Relaxed structures: amorphous Sb52Te33S15

A learned potential made each cell by melting and quenching, and DFT then relaxed it at 0 K.

A cell of the glass, with its volume free (15 S, 52 Sb and 33 Te atoms), relaxed in r2SCAN+rVV10:
100
Lattice="14.8277 0 0 0 14.8277 0 0 0 14.8277" pbc="T T T"
Sb 1.45 0.401 0.11
Te 12.576 2.602 0.064
S 0.711 6.4 0.103
Te 3.225 9.1 0.06
Sb 3.062 5.557 0.17
Sb 8.962 12.676 0.388
S 2.919 3.07 0.557
Te 6.468 7.243 0.597
Sb 10.828 4.643 1.073
Sb 6.415 0.988 1.259
Sb 11.55 0.502 1.687
S 13.659 13.988 1.747
Sb 0.129 9.932 1.961
Sb 8.792 2.358 2.17
Te 9.797 9.456 2.228
Te 5.933 11.615 2.371
Te 3.152 14.616 2.472
Sb 8.478 6.965 2.649
Sb 4.424 9.103 2.7
Sb 12.887 11.841 2.803
Te 2.912 6.241 2.904
Sb 2.95 2.651 2.982
Te 6.639 4.051 3.026
S 0.509 2.44 3.136
Te 9.385 13.275 3.161
Sb 14.398 5.433 3.356
Te 13.251 8.125 3.399
Sb 11.78 4.197 3.77
Sb 8.033 10.744 4.06
Sb 0.449 0.157 4.2
Sb 2.226 10.289 4.254
Te 6.866 7.968 4.752
Sb 9.292 1.59 4.893
Sb 6.973 14.702 4.939
S 13.184 1.175 5.27
Te 10.734 6.304 5.437
Sb 14.161 12.056 5.414
Sb 7.639 3.847 5.707
Sb 4.642 6.042 5.721
Sb 3.663 12.44 5.67
S 14.61 4.906 5.779
Sb 12.234 9.873 5.889
S 5.476 10.823 5.997
S 1.97 0.504 6.154
Sb 2.279 7.828 6.298
Sb 12.219 14.063 6.395
Te 5.769 1.966 6.654
Te 8.532 13.117 6.774
S 3.037 4.203 7.12
Sb 12.78 5.757 7.396
Sb 0.492 1.809 7.627
Te 13.946 8.484 7.609
Sb 9.042 8.76 7.632
Te 10.876 2.963 7.952
Te 2.151 11.696 7.99
Sb 1.267 5.688 8.174
Te 5.927 6.576 8.238
Sb 6.674 11.393 8.196
Sb 3.776 9.352 8.275
Te 10.752 11.034 8.28
Te 13.727 14.466 8.791
Sb 7.812 0.626 8.886
Te 5.415 13.867 8.909
Sb 4.619 4.151 9.128
Sb 10.428 6.976 9.431
Sb 8.754 4.565 9.572
Te 2.482 1.38 9.667
S 14.015 3.52 10.017
Sb 12.081 1.736 10.227
Sb 12.226 9.624 10.287
Te 9.894 14.353 10.643
Te 2.697 5.563 10.712
Sb 14.572 11.226 10.764
S 6.829 1.831 10.895
Te 14.067 6.983 11.115
Sb 3.341 8.658 11.068
Sb 7.011 8.741 11.193
Te 7.989 11.525 11.291
Te 4.094 11.486 11.382
Sb 0.889 2.794 11.593
Te 6.499 5.658 11.611
Sb 1.932 13.651 11.762
Te 10.249 3.806 11.887
Sb 9.57 7.777 12.129
Sb 0.729 9.039 12.37
Te 14.191 0.532 12.528
Sb 10.484 10.523 12.458
Sb 8.546 1.384 12.555
S 3.259 0.362 13.215
Sb 13.366 12.215 13.248
Sb 13.925 5.296 13.441
Sb 8.226 5.354 13.805
Sb 7.24 9.72 13.886
Te 6.308 3.059 14.131
Sb 4.831 11.308 14.152
Te 1.198 12.379 14.355
S 7.098 14.123 14.373
Te 12.876 9.732 14.465
S 10.721 14.268 14.459
S 12.145 6.443 14.648

A cell of the glass, with its volume free (15 S, 52 Sb and 33 Te atoms), relaxed in r2SCAN+rVV10:
100
Lattice="14.8291 0 0 0 14.8291 0 0 0 14.8291" pbc="T T T"
S 13.912 14.33 0.034
S 5.814 0.646 0.131
Sb 6.558 7.995 0.154
Sb 10.353 1.555 0.312
S 8.754 5.901 0.474
Sb 0.098 5.694 0.561
Sb 11.819 10.121 0.76
S 2.361 13.469 0.82
Te 2.544 2.463 1.017
Te 0.35 10.075 1.358
S 8.084 9.679 1.473
Te 8.834 13.776 1.619
Sb 2.702 8.382 1.784
Te 12.417 2.043 2.187
Sb 4.639 4.599 2.298
Sb 5.45 12.465 2.419
Sb 0.76 14.407 2.502
S 6.926 3.403 2.578
Te 12.037 12.193 2.653
Sb 4.657 0.442 2.812
Te 12.083 5.798 2.806
Te 5.778 7.313 2.777
Sb 9.573 4.406 3.203
Sb 10.686 8.247 3.171
Te 1.761 5.831 3.393
Sb 14.756 11.745 3.576
Sb 8.034 11.792 3.727
Te 3.454 11.066 3.862
Sb 7.03 1.504 4.179
Sb 11.243 0.695 4.393
Sb 14.338 7.394 4.511
Sb 14.624 3.164 4.727
Sb 8.622 6.803 4.672
Te 2.612 14.702 4.819
Te 10.03 2.971 5.631
Sb 3.076 7.435 5.596
Te 5.639 5.383 5.725
S 1.089 8.926 5.653
Te 11.873 9.049 5.694
Sb 2.451 2.717 5.831
Te 6.505 10.027 5.799
Te 13.602 0.806 5.958
Sb 4.88 12.403 5.961
Te 8.379 13.566 5.984
Sb 10.931 6.47 6.477
Sb 5.703 2.7 6.598
Sb 14.022 5.348 6.635
Te 1.961 5.499 7.411
Sb 8.617 11.106 7.413
Te 1.059 12.529 7.482
Te 3.944 8.933 8.066
Te 12.019 12.607 8.176
Te 4.548 0.02 8.279
S 7.582 7.874 8.345
Te 7.682 3.753 8.437
Sb 2.079 1.399 8.517
Sb 14.185 8.765 8.469
Sb 5.945 6.058 8.576
Sb 3.625 11.985 8.571
Te 9.07 0.386 9.078
Sb 9.671 6.835 9.113
Te 11.64 3.493 9.283
Sb 14.275 11.48 9.553
Sb 3.762 3.489 9.684
Te 7.072 11.559 9.743
Sb 1.89 8.069 9.794
Sb 14.321 3.073 9.949
Sb 10.55 9.386 10.237
Sb 10.405 13.153 10.46
Sb 6.677 14.43 10.628
Sb 12.725 7.532 10.656
S 0.061 5.275 10.924
Te 2.171 10.433 11.365
Sb 10.01 2.68 11.469
Te 1.192 14.427 11.496
Sb 8.267 5.077 11.624
Sb 2.454 5.248 11.642
S 5.041 7.376 11.551
Te 5.292 2.287 11.744
S 11.999 14.724 11.652
Sb 4.962 9.681 11.875
Sb 14.211 1.602 12.474
Te 8.832 8.929 12.49
S 4.729 13.239 12.455
S 8.292 14.349 12.615
Sb 14.394 8.588 12.784
Te 12.8 10.987 12.902
Sb 10.194 6.427 13.334
Sb 3.711 0.508 13.535
Te 11.732 3.626 13.606
Sb 1.201 3.567 13.657
Sb 0.632 12.673 13.848
Sb 11.566 13.943 13.972
Sb 7.499 3.956 14.219
Sb 6.673 13.264 14.181
Te 4.997 5.275 14.333
S 13.184 7.154 14.408
S 2.025 7.047 14.596
Te 4.445 9.971 14.738
Sb 9.222 11.123 14.663

A cell of the glass, with its volume free (15 S, 52 Sb and 33 Te atoms), relaxed in r2SCAN+rVV10:
100
Lattice="14.758 0 0 0 14.758 0 0 0 14.758" pbc="T T T"
Sb 10.771 10.644 0.087
Te 8.752 12.585 0.636
Te 3.484 2.772 0.704
Te 7.184 4.576 0.801
Sb 12.183 7.749 0.763
Sb 1.814 5.042 0.958
S 5.245 10.386 1.061
Sb 4.909 7.851 1.152
Te 8.16 8.28 1.151
S 0.637 14.548 1.371
Sb 14.467 2.108 1.524
Sb 2.007 7.963 1.627
Te 10.474 4.465 1.722
Sb 13.224 5.265 1.875
Sb 12.521 11.967 1.986
Te 1.83 11.033 2.08
Te 5.009 13.693 2.249
Te 11.928 1.125 2.549
Sb 7.769 10.735 2.553
Sb 7.609 1.255 2.742
Sb 5.3 5.055 2.782
Sb 14.167 9.815 3.005
Sb 10.094 7.376 3.093
Sb 3.093 0.618 3.372
Te 2.168 4.38 3.979
Sb 13.711 14.193 4.003
S 8.599 3.141 4.133
Te 10.274 10.229 4.067
Sb 3.722 11.31 4.242
Sb 5.373 2.239 4.323
Sb 9.151 14.064 4.328
Te 13.108 6.559 4.381
Sb 7.338 5.961 4.628
Sb 2.878 7.362 4.591
Te 6.182 8.642 4.786
S 14.728 1.561 4.979
Te 2.488 13.565 5.54
S 2.325 9.701 5.62
Sb 11.539 3.068 5.751
Sb 14.609 10.975 5.765
Sb 7.07 12.579 5.772
Sb 0.225 4.923 5.919
Te 12.278 13.048 6.129
Sb 9.184 1.487 6.2
Sb 8.362 9.936 6.235
S 5.949 0.828 6.341
Sb 5.472 4.723 6.523
S 1.507 6.891 6.613
Te 10.025 5.281 6.835
Te 13.205 8.999 7.185
Sb 0.241 0.833 7.327
Sb 2.313 2.93 7.485
Sb 4.966 7.302 7.884
Sb 4.095 0.634 8.001
Sb 7.592 3.61 8.112
Te 5.057 10.603 8.211
Te 12.689 2.23 8.254
Sb 10.426 14.681 8.449
S 7.415 7.564 8.503
Sb 7.658 13.436 8.475
Te 1.051 11.994 8.763
Te 9.089 11.152 9.248
Sb 10.635 5.201 9.728
Te 11.029 8.016 9.817
Sb 14.038 9.965 9.766
S 9.735 1.844 9.936
Te 5.564 2.302 9.86
Te 1.609 8.135 10.091
Te 14.431 4.768 10.158
Sb 3.135 10.815 10.249
Sb 2.158 3.307 10.343
Te 4.219 6.077 10.266
Sb 7.001 9.438 10.263
Sb 7.752 5.48 10.355
Te 1.486 0.483 10.491
Sb 4.862 13.359 10.524
S 12.678 14.352 11.083
Sb 7.798 1.179 11.74
Sb 11.895 1.907 11.686
Sb 10.56 13.337 11.779
Te 9.412 8.504 11.991
S 8.052 3.562 12.278
Te 6.635 12.073 12.317
Sb 3.754 0.534 12.421
S 11.405 4.914 12.463
S 11.938 11.593 12.867
Sb 14.01 5.226 12.972
Te 13.748 8.207 13.003
S 1.956 5.592 13.144
Te 5.096 7.334 13.135
Sb 1.969 8.067 13.102
Te 0.842 12.045 13.086
Te 14.403 2.147 13.461
Sb 5.533 3.598 13.485
Sb 4.366 10.912 13.567
Te 10.233 0.734 13.73
S 6.118 1.177 13.812
Sb 10.089 6.168 14.114
Sb 3.017 13.326 14.456
Sb 13.688 13.549 14.523

A cell of the glass, with its volume free (15 S, 52 Sb and 33 Te atoms), relaxed in r2SCAN+rVV10:
100
Lattice="14.8527 0 0 0 14.8527 0 0 0 14.8527" pbc="T T T"
S 4.199 4.186 0.34
Te 13.213 2.94 0.652
Te 7.038 2.347 0.915
Sb 3.8 11.823 0.901
Sb 1.741 2.309 1.013
S 3.746 0.896 1.107
Sb 9.827 2.828 1.389
Sb 7.859 10.85 1.802
Te 9.916 5.706 1.95
Sb 5.95 4.74 2.04
Sb 13.261 5.755 1.964
S 12.684 14.413 2
Sb 11.636 12.136 2.093
Te 1.394 5.672 2.242
Te 0.442 11.638 2.484
Sb 9.102 13.386 2.519
Te 4.803 8.024 2.637
Sb 1.32 8.727 2.596
Te 13.31 8.543 2.704
Sb 3.115 14.037 2.732
Te 9.356 9.053 3.211
Sb 5.335 10.893 3.198
Sb 13.214 2.26 3.503
Te 5.822 14.06 3.593
Te 1.176 1.914 3.735
S 4.948 3.461 3.965
Te 9.662 2.434 4.211
S 13.19 4.666 4.305
S 11.77 12.149 4.517
Sb 10.36 5.14 4.752
Sb 14.142 11.687 5.023
Te 7.612 6.176 5.342
Sb 3.436 4.779 5.37
Sb 4.358 7.559 5.387
Sb 2.891 11.212 5.36
S 14.702 14.066 5.362
Sb 1.633 8.618 5.517
Te 11.35 8.868 5.842
Te 7.241 11.229 5.941
Sb 5.927 0.641 6.034
Sb 12.737 1.746 6.744
Te 9.708 14.416 6.913
Te 3.294 0.413 6.992
Sb 8.782 8.28 7.025
Sb 6.978 4.046 7.415
Sb 4.869 10.596 7.381
Te 0.09 3.311 7.61
S 4.546 4.378 7.567
Sb 13.33 8.13 7.748
Sb 7.149 13.427 7.697
Sb 13.997 14.123 7.743
Sb 11.553 12.439 7.945
Sb 2.757 12.653 7.886
Te 10.638 3.279 8.013
S 9.863 6.509 8.328
S 14.106 10.377 8.434
Te 1.871 6.147 9.228
Te 6.152 7.711 9.429
Te 6.732 1.727 9.475
Sb 9.578 1.224 9.715
Te 9.569 10.265 9.687
Sb 0.672 1.633 9.778
Sb 11.264 7.916 9.835
Sb 7.629 5.311 10.055
S 3.161 9.784 10.151
Sb 5.006 13.669 10.426
Sb 12.687 5 10.484
Te 11.983 13.592 10.476
Sb 0.331 9.813 10.698
Sb 2.874 3.237 10.851
Sb 3.688 7.449 10.965
Te 0.999 12.568 11.139
Te 13.252 2.322 11.33
Te 7.754 13.552 11.305
Sb 0.099 6.441 11.589
Sb 6.834 9.73 11.702
S 12.755 9.63 11.752
Sb 4.199 11.251 11.961
Sb 10.972 11.381 12.048
Sb 5.62 4.72 12.051
Te 9.588 2.735 12.249
Te 3.846 0.759 12.29
Sb 9.349 7.163 12.269
Sb 6.713 2.085 12.552
Sb 1.183 4.208 13.073
Sb 11.308 5.15 13.077
Te 1.182 9.194 13.799
Sb 7.47 12.013 13.774
Te 0.579 0.371 13.931
Sb 0.64 12.198 13.944
S 13.016 12.305 13.945
Sb 7.277 6.042 14.029
S 13.282 6.666 14.015
Te 5.688 8.394 13.952
Te 10.041 8.991 14.273
Sb 13.103 9.126 14.402
Sb 12.647 0.152 14.479
S 5.449 13.215 14.491
Sb 2.797 6.158 14.65
Te 9.2 14.136 14.658

A cell of the glass, with its volume free (15 S, 52 Sb and 33 Te atoms), relaxed in r2SCAN+rVV10:
100
Lattice="14.8309 0 0 0 14.8309 0 0 0 14.8309" pbc="T T T"
Sb 4.223 6.741 0.632
Te 13.14 5.852 0.993
Sb 10.074 14.363 1.007
Te 8.268 5.288 1.106
Te 10.338 8.586 1.258
Te 13.156 12.937 1.275
Te 7.481 0.742 1.388
Sb 5.639 4.277 1.496
Sb 0.794 4.493 1.702
Sb 0.342 8.404 1.802
Te 1.459 11.035 2.005
S 6.911 9.47 2.393
Sb 13.965 0.465 2.611
Te 11.293 1.729 2.587
Sb 2.36 14.391 2.626
Sb 4.032 9.979 2.695
Sb 4.983 12.697 2.701
Sb 2.427 6.671 2.883
S 9.495 12.691 3.14
Sb 11.139 10.625 3.184
Te 3.408 2.085 3.284
Sb 8.642 7.761 3.373
Sb 8.586 3.77 3.784
Te 13.557 8.538 4.149
Te 14.308 3.973 4.15
Te 10.798 5.507 4.153
Sb 7.396 12.004 4.257
Te 6.238 5.366 4.431
S 9.657 9.625 4.873
S 13.785 14.559 4.995
Sb 0.346 10.723 5.225
Te 7.252 14.639 5.385
Sb 12.753 12.395 5.475
Sb 1.598 2.526 5.695
S 2.426 8.358 5.69
Sb 4.356 9.924 5.721
S 3.027 4.536 5.896
Sb 10.045 0.392 5.964
Sb 5.107 3.249 6.078
Te 3.137 12.469 6.151
Te 8.813 2.827 6.722
S 7.986 7.196 6.917
Sb 11.1 5.03 6.975
Sb 12.46 2.448 7.101
Sb 13.856 6.209 7.071
Te 11.296 8.823 7.446
S 14.799 10.166 7.625
Sb 5.689 6.797 7.741
Sb 1.551 8.249 7.98
Sb 5.673 13.899 7.967
Te 3.177 1.281 8.089
Sb 0.027 3.714 8.122
S 6.17 4.376 8.079
Te 7.171 11.411 8.112
Sb 0.611 14.568 8.181
Te 12.723 12.736 8.284
Sb 10.122 14.076 8.673
Sb 8.866 8.337 8.948
Sb 2.031 12.068 8.9
S 3.601 9.284 9.006
Te 7.361 0.993 9.439
Te 2.78 5.542 9.449
Te 12.924 7.644 9.399
Sb 11.429 1.639 9.66
Sb 10.332 5.975 10.072
S 6.324 7.257 10.118
Sb 4.607 3.433 10.169
Te 4.185 13.209 10.5
Sb 14.038 0.644 10.572
Sb 5.928 10.94 10.667
Sb 0.232 3.304 11.043
Te 8.418 3.981 11.041
Sb 3.426 7.792 11.097
S 1 8.412 11.272
Sb 12.614 10.629 11.42
S 2.964 1.997 11.744
Sb 8.152 12.524 11.746
Te 12.4 4.077 11.826
Te 0.684 12.015 11.803
Sb 6.106 5.357 11.903
Sb 6.617 0.132 12.056
Te 9.927 9.558 12.058
Te 11.575 13.108 12.236
Sb 10.349 6.883 12.81
Sb 13.255 6.636 13.061
Sb 1.187 9.716 13.403
Sb 14.062 14.059 13.427
S 10.576 1.02 13.586
Te 2.43 5.716 13.569
Sb 8.218 2.035 13.671
S 5.578 3.265 13.905
Sb 3.124 2.784 14.016
Te 4.711 10.29 13.977
Te 13.238 9.713 14.063
Sb 8.256 11.932 14.543
Te 14.286 2.091 14.611
Sb 11.673 3.114 14.719
Sb 5.581 12.942 14.719
Te 2.375 14.526 14.709
Sb 7.33 9.201 14.777

A cell of the glass, with its volume free (15 S, 52 Sb and 33 Te atoms), relaxed in r2SCAN+rVV10:
100
Lattice="14.8194 0 0 0 14.8194 0 0 0 14.8194" pbc="T T T"
Sb 1.036 5.629 0.043
Sb 6.011 3.811 0.337
S 12.512 11.154 0.603
Te 5.052 0.568 0.89
Te 0.786 2.743 0.956
Te 13.467 0.016 1.357
Te 9.104 0.087 1.398
Sb 4.686 7.589 1.41
Te 5.921 10.98 1.414
Te 3.325 5.039 1.629
Sb 10.426 9.978 1.569
S 11.537 3.423 1.893
Sb 9.195 5.912 2.002
Te 14.091 6.817 2.031
Te 1.593 12.058 1.98
S 8.177 8.133 2.624
Sb 14.024 9.895 2.862
Sb 11.385 13.441 2.896
Sb 13.62 2.46 3.037
Te 7.155 4.227 3.031
Sb 2.621 0.484 3.067
Sb 6.971 13.747 3.175
Sb 3.776 10.946 3.315
Sb 1.834 7.142 3.498
Sb 9.392 1.913 3.632
S 11.732 9.231 3.634
S 3.942 2.373 3.911
S 13.612 12.27 4.202
Sb 10.915 6.213 4.418
S 11.319 0.398 4.558
Sb 0.543 4.772 4.684
Te 8.728 11.898 4.7
Te 4.227 13.413 4.739
S 7.395 0.812 4.759
S 0.664 8.99 4.82
Sb 8.976 8.264 5.014
Te 0.533 0.661 5.146
Te 4.399 7.288 5.275
Sb 7.138 6.128 5.794
Sb 12.36 11.622 6.248
Sb 1.456 11.782 6.228
Sb 3.847 1.674 6.267
Te 9.695 4.439 6.323
Sb 13.946 6.767 6.264
Sb 6.24 10.889 6.405
Sb 1.28 2.888 6.777
Sb 8.823 14.082 6.861
Te 5.991 3.345 6.962
Te 3.47 10.056 7.449
S 14.35 10.662 7.383
Sb 3.475 5.791 7.52
Te 12.596 14.195 7.504
S 13.148 4.777 7.669
Te 11.304 8.327 7.669
Sb 6.075 13.464 7.79
Sb 1.139 7.427 8.299
Sb 8.085 9.601 8.443
Te 1.747 13.761 8.368
Sb 7.143 6.82 8.621
Sb 11.049 5.613 8.692
Te 9.249 1.688 8.787
S 4.749 7.284 9.013
Te 9.808 12.477 9.097
Sb 6.303 2.002 9.418
S 3.549 2.682 9.511
Sb 14.09 13.065 9.61
S 13.088 1.943 9.689
Sb 13.285 8.987 9.729
Sb 3.447 11.705 9.781
Sb 0.284 5.169 9.858
Sb 7.322 12.947 10.353
Sb 6.213 10.312 10.515
Sb 6.311 4.518 10.843
Sb 11.422 3.326 11.018
Sb 1.414 9.958 10.977
Te 9.659 8.486 11.137
Te 13.008 6.599 11.233
Sb 14.205 0.576 11.352
Sb 11.5 10.613 11.534
Sb 9.664 1.032 11.596
Te 3.871 14.427 11.694
Sb 3.14 2.453 11.839
Te 2.446 5.667 11.808
Sb 8.803 5.114 12.171
Sb 3.538 8.254 12.169
Te 11.844 14.173 12.419
S 5.466 2.839 12.578
Sb 7.729 9.555 12.942
Te 0.555 11.905 12.878
Te 13.23 3.434 13.252
Sb 6.213 14.16 13.394
Te 9.154 11.835 13.628
Sb 13.087 9.428 13.717
Sb 4.734 11.687 13.773
Te 8.654 3.078 14.098
Te 6.53 6.549 14.205
Sb 2.548 13.467 14.373
Te 10.931 7.786 14.671
Te 2.449 8.633 14.745
Sb 11.531 1.803 14.808
